Relaxed structures from a DFT study of gaseous SiCl(NMe2)3; name: chlorotris(dimethylamino)silane

They can include metastable forms and fragments. An ion may have rearranged or come apart. Learned potentials proposed many of the starting structures.

The neutral form of SiCl(NMe2)3 (6 C, 1 Cl, 18 H, 3 N and 1 Si atoms, singlet), relaxed in ωB97X-D3(BJ):
29
pbc="F F F"
Si -0.561 0.13 -0.199
Cl -2.435 0.702 -0.919
C -0.065 -1.871 1.676
N -0.721 -1.428 0.464
C -1.373 -2.49 -0.277
H -0.791 -2.311 2.386
H 0.433 -1.025 2.17
H 0.701 -2.643 1.465
H -0.649 -3.262 -0.604
H -2.143 -2.99 0.339
H -1.869 -2.089 -1.172
C 0.887 2.258 0.834
N -0.098 1.214 1.032
C -0.986 1.447 2.157
H 0.42 3.243 0.633
H 1.524 2.368 1.73
H 1.54 2.01 -0.015
H -1.708 0.622 2.25
H -1.561 2.385 2.041
H -0.416 1.51 3.102
C 1.641 -0.711 -1.604
N 0.482 0.159 -1.546
C 0.475 1.197 -2.558
H 1.72 -1.194 -2.596
H 2.585 -0.16 -1.424
H 1.56 -1.504 -0.847
H 1.351 1.868 -2.468
H 0.495 0.756 -3.572
H -0.435 1.808 -2.476

The cation of SiCl(NMe2)3 (6 C, 1 Cl, 18 H, 3 N and 1 Si atoms, charge +1, doublet), relaxed in ωB97X-D3(BJ):
29
pbc="F F F"
Si -0.54 -0.01 -0.617
Cl -2.304 -0.118 -1.597
C 0.899 -1.696 1.05
N -0.378 -1.4 0.417
C -1.515 -2.094 1.003
H 0.871 -1.433 2.123
H 1.711 -1.145 0.561
H 1.101 -2.777 0.974
H -1.343 -3.181 0.947
H -1.626 -1.824 2.068
H -2.439 -1.854 0.465
C 0.512 1.645 1.35
N -0.678 1.178 0.655
C -1.929 1.465 1.34
H 0.45 2.738 1.481
H 0.579 1.189 2.354
H 1.415 1.402 0.777
H -2.785 1.116 0.753
H -2.017 2.553 1.489
H -1.942 0.987 2.336
C 1.455 -0.858 -2.276
N 0.831 0.24 -1.536
C 1.138 1.567 -2.071
H 1.172 -0.833 -3.341
H 2.553 -0.79 -2.205
H 1.144 -1.83 -1.866
H 2.218 1.77 -1.992
H 0.845 1.648 -3.132
H 0.6 2.347 -1.512
